Relaxed structures: R-3m KPrS2(10-11) on I-42d CuInS2(110)

4 cells of KPrS2(10-11) on 3 of CuInS2(110), with [01-1-1] along [1-10]; the film is strained by +4.5% and −0.5% in the plane and −0.9% along its normal. The learned potential PET-MAD placed the film on the substrate, for up to three pairs of terminations. DFT then relaxed up to 6 Å on each side of the interface, with the rest of the substrate held and the rest of the film rigid, and the same atoms of each slab alone.

The interface (36 Cu, 36 In, 24 K, 24 Pr and 120 S atoms), relaxed in r2SCAN+rVV10:
240
Lattice="4.4591 6.3681 0 -15.8712 6.3681 0 0 0 57.6" pbc="T T F"
S -5.731 3.769 6.723
S 1.046 3.769 6.723
S -8.048 10.137 6.723
S -1.075 0.843 6.847
S -10.17 7.211 6.847
S -3.393 7.211 6.847
Cu -0.854 2.984 7.523
In -12.204 5.997 7.455
In -5.427 5.997 7.455
In 1.35 5.997 7.455
Cu -9.948 9.352 7.523
Cu -3.172 9.352 7.523
Cu -4.719 3.312 8.705
Cu 2.058 3.312 8.705
Cu -7.037 9.68 8.705
S -9.212 3.916 8.792
S -2.435 3.916 8.792
S -11.529 10.284 8.792
In -15.804 6.399 8.872
In -9.027 6.399 8.872
In -2.251 6.399 8.872
S -13.542 7.344 9.012
S -6.765 7.344 9.012
S 0.012 7.344 9.012
S -5.639 4.064 10.698
S 1.138 4.064 10.698
S -7.957 10.432 10.698
In -1.183 3.179 10.807
Cu -12.465 6.367 10.807
Cu -5.688 6.367 10.807
Cu 1.089 6.367 10.807
In -10.278 9.547 10.807
In -3.501 9.547 10.807
S -1.186 0.704 10.932
S -10.28 7.072 10.932
S -3.504 7.072 10.932
S -13.684 7.072 12.644
S -6.908 7.072 12.644
S -0.131 7.072 12.644
Cu 0 0 12.756
In -4.547 3.184 12.756
In 2.229 3.184 12.756
Cu -9.095 6.368 12.756
Cu -2.318 6.368 12.756
In -6.865 9.552 12.756
S -9.008 4.072 12.869
S -2.231 4.072 12.869
S -11.325 10.441 12.869
S -1.072 0.888 14.587
S -10.167 7.256 14.587
S -3.39 7.256 14.587
Cu -7.936 3.184 14.7
Cu -1.159 3.184 14.7
In -12.483 6.368 14.7
In -5.706 6.368 14.7
In 1.071 6.368 14.7
Cu -10.253 9.552 14.7
S -5.749 3.888 14.813
S 1.028 3.888 14.813
S -8.066 10.256 14.813
S -9.137 3.888 16.531
S -2.36 3.888 16.531
S -11.455 10.256 16.531
In 0 0 16.643
Cu -4.547 3.184 16.643
Cu 2.229 3.184 16.643
In -9.095 6.368 16.643
In -2.318 6.368 16.643
Cu -6.865 9.552 16.643
S -13.555 7.256 16.756
S -6.778 7.256 16.756
S -0.001 7.256 16.756
S -5.619 4.072 18.474
S 1.157 4.072 18.474
S -7.937 10.441 18.474
In -7.936 3.184 18.587
In -1.159 3.184 18.587
Cu -12.483 6.368 18.587
Cu -5.706 6.368 18.587
Cu 1.071 6.368 18.587
In -10.253 9.552 18.587
S -1.202 0.704 18.7
S -10.296 7.072 18.7
S -3.519 7.072 18.7
S -13.684 7.072 20.418
S -6.908 7.072 20.418
S -0.131 7.072 20.418
Cu 0 0 20.53
In -4.547 3.184 20.53
In 2.229 3.184 20.53
Cu -9.095 6.368 20.53
Cu -2.318 6.368 20.53
In -6.865 9.552 20.53
S -9.008 4.072 20.643
S -2.231 4.072 20.643
S -11.325 10.441 20.643
S -1.072 0.888 22.361
S -10.167 7.256 22.361
S -3.39 7.256 22.361
Cu -7.936 3.184 22.474
Cu -1.159 3.184 22.474
In -12.483 6.368 22.474
In -5.706 6.368 22.474
In 1.071 6.368 22.474
Cu -10.253 9.552 22.474
S -5.749 3.888 22.587
S 1.028 3.888 22.587
S -8.066 10.256 22.587
S -9.208 3.896 24.238
S -2.379 3.893 24.272
S -11.408 10.215 24.333
In -11.345 12.668 24.328
In -9.095 6.387 24.427
Cu -13.601 9.547 24.415
Cu -4.575 3.202 24.478
In -2.426 6.369 24.493
S -13.531 7.249 24.535
S -0.081 7.244 24.51
Cu -6.933 9.545 24.481
S -6.765 7.251 24.561
In -0.97 3.11 26.172
S -5.725 4.206 26.231
S -1.265 0.65 26.292
S 1.244 4.112 26.262
In -3.539 9.521 26.253
Cu -12.534 6.295 26.425
Cu 0.945 6.4 26.441
S -10.389 7.217 26.415
S -7.844 10.401 26.39
In -10.213 9.73 26.488
Cu -5.85 6.564 26.598
S -3.531 7.044 26.641
In -4.204 2.567 27.236
Cu -8.597 6.476 27.499
Cu -11.204 12.497 27.699
S -2.269 3.75 28.161
S -8.784 4.357 28.22
S -13.716 7.023 28.217
Cu -2.208 6.029 28.325
S -0.085 6.897 28.424
In 1.924 3.086 28.454
S -6.857 7.248 28.544
In -6.549 9.732 28.59
S -11.561 10.463 28.564
K -10.854 7.508 29.575
K -2.314 8.838 29.831
S -7.802 11.251 30.206
S 0.697 2.667 30.54
S -2.433 5.8 30.642
S -5.135 8.818 30.933
Pr -10.475 12.333 30.99
Pr -2.068 2.991 31.177
Pr -5.047 6.092 31.354
Pr -7.766 8.942 31.702
S 2.752 6.551 32.004
S -4.787 3.256 32.138
S -10.53 9.568 32.189
S -7.774 6.237 32.351
K -0.493 6.525 32.871
K 2.225 3.461 33.005
K -10.909 6.4 33.084
K -8.051 3.297 33.283
S -14.175 6.635 33.717
S -1.219 3.521 33.858
S -4.13 6.646 33.982
S -6.952 9.847 34.132
Pr -1.038 0.783 34.727
Pr -3.929 3.928 34.816
Pr -6.802 7.052 34.93
Pr -9.705 10.313 34.854
S -6.662 4.373 35.764
S -9.515 7.557 35.764
S 0.65 7.557 35.764
S -12.368 10.741 35.764
K -9.959 4.528 36.627
K 0.207 4.528 36.627
K -12.812 7.712 36.627
K -2.647 7.712 36.627
S -0.235 1.499 37.491
S -3.088 4.683 37.491
S -5.941 7.867 37.491
S -8.794 11.051 37.491
Pr -2.973 1.945 38.409
Pr -5.826 5.13 38.409
Pr -8.68 8.313 38.409
Pr -11.533 11.498 38.409
S -5.711 2.395 39.326
S -8.564 5.579 39.326
S 1.601 5.579 39.326
S -11.417 8.763 39.326
K 1.157 2.55 40.189
K -11.861 5.734 40.189
K -1.696 5.734 40.189
K -4.549 8.918 40.189
S -2.137 2.705 41.053
S -4.99 5.889 41.053
S -7.843 9.073 41.053
S -10.697 12.257 41.053
Pr -4.876 3.151 41.971
Pr -7.729 6.335 41.971
Pr 2.436 6.335 41.971
Pr -10.582 9.52 41.971
S -7.614 3.601 42.888
S -10.467 6.785 42.888
S -0.301 6.785 42.888
S -13.32 9.969 42.888
K -0.745 3.756 43.751
K -13.763 6.94 43.751
K -3.598 6.94 43.751
K -6.451 10.124 43.751
S -1.187 0.727 44.615
S -4.04 3.911 44.615
S -6.893 7.095 44.615
S -9.746 10.279 44.615
Pr -6.761 4.365 45.571
Pr -9.62 7.529 45.557
Pr 0.545 7.529 45.557
Pr -12.467 10.733 45.571
S -12.415 7.944 46.427
S -2.25 7.944 46.427
S -9.55 4.746 46.459
S 0.615 4.746 46.459
K -2.659 4.842 47.39
K -8.365 11.21 47.39
K 0.102 1.737 47.463
K -5.604 8.105 47.463
S -3.138 1.798 48.234
S -8.845 8.166 48.234
S -5.964 5.063 48.296
S -11.67 11.431 48.296
Pr -11.63 8.59 49.024
Pr -1.465 8.59 49.024
Pr -8.882 5.369 49.106
Pr 1.283 5.369 49.106
S -11.427 6.007 50.014
S -1.262 6.007 50.014
S 1.726 2.801 50.06
S -3.98 9.169 50.06
K -14.403 6.214 50.81
K -4.238 6.214 50.81

The strained slab of R-3m KPrS2(10-11) alone (24 K, 24 Pr and 48 S atoms), relaxed in r2SCAN+rVV10:
96
Lattice="4.4591 6.3681 0 -15.8712 6.3681 0 0 0 34.56" pbc="T T F"
K -2.046 8.35 6.674
K -12.211 8.351 6.676
S 0.684 2.198 7.505
S -12.459 5.411 7.466
S -2.295 5.411 7.466
S -5.022 8.566 7.505
Pr -1.84 2.848 8.465
Pr -14.957 6.001 8.538
Pr -4.792 6.001 8.538
Pr -7.546 9.216 8.465
S -4.766 3.152 9.213
S -10.472 9.521 9.213
S -7.588 6.418 9.285
S 2.577 6.418 9.285
K -10.792 6.476 10.008
K -0.628 6.476 10.009
K -8.046 3.372 10.089
K 2.12 3.373 10.089
S -1.179 3.472 11.064
S -14.19 6.635 11.094
S -4.025 6.634 11.093
S -6.885 9.84 11.064
Pr -1.1 0.688 11.938
Pr -3.959 3.852 11.928
Pr -6.806 7.056 11.938
Pr -9.665 10.22 11.928
S -6.663 4.317 12.852
S -9.516 7.501 12.852
S 0.649 7.501 12.852
S -12.369 10.685 12.852
K -9.96 4.472 13.715
K 0.205 4.472 13.715
K -12.813 7.656 13.715
K -2.648 7.656 13.715
S -0.236 1.443 14.579
S -3.09 4.627 14.579
S -5.943 7.811 14.579
S -8.796 10.995 14.579
Pr -2.975 1.89 15.497
Pr -5.828 5.074 15.497
Pr -8.681 8.258 15.497
Pr -11.534 11.442 15.497
S -5.713 2.339 16.414
S -8.566 5.523 16.414
S 1.599 5.523 16.414
S -11.419 8.707 16.414
K 1.156 2.494 17.277
K -11.862 5.678 17.277
K -1.697 5.678 17.277
K -4.55 8.862 17.277
S -2.139 2.649 18.141
S -4.992 5.833 18.141
S -7.845 9.017 18.141
S -10.698 12.201 18.141
Pr -4.877 3.096 19.059
Pr -7.73 6.28 19.059
Pr 2.435 6.28 19.059
Pr -10.583 9.464 19.059
S -7.615 3.545 19.976
S -10.468 6.729 19.976
S -0.303 6.729 19.976
S -13.321 9.913 19.976
K -0.746 3.7 20.839
K -13.765 6.884 20.839
K -3.599 6.884 20.839
K -6.452 10.068 20.839
S -1.188 0.671 21.703
S -4.041 3.855 21.703
S -6.894 7.039 21.703
S -9.747 10.223 21.703
Pr -9.621 7.473 22.645
Pr 0.544 7.473 22.645
Pr -6.762 4.309 22.659
Pr -12.468 10.678 22.659
S -9.552 4.69 23.547
S 0.613 4.69 23.547
S -12.417 7.889 23.515
S -2.251 7.889 23.515
K -2.66 4.787 24.478
K -8.367 11.155 24.478
K 0.101 1.681 24.551
K -5.605 8.049 24.551
S -3.14 1.742 25.322
S -8.846 8.11 25.322
S -5.965 5.007 25.384
S -11.671 11.375 25.384
Pr -11.632 8.534 26.112
Pr -1.466 8.534 26.112
Pr -8.884 5.314 26.194
Pr 1.281 5.314 26.194
S 1.724 2.745 27.148
S -11.428 5.951 27.102
S -1.263 5.951 27.102
S -3.982 9.113 27.148
K -14.405 6.159 27.898
K -4.24 6.159 27.898
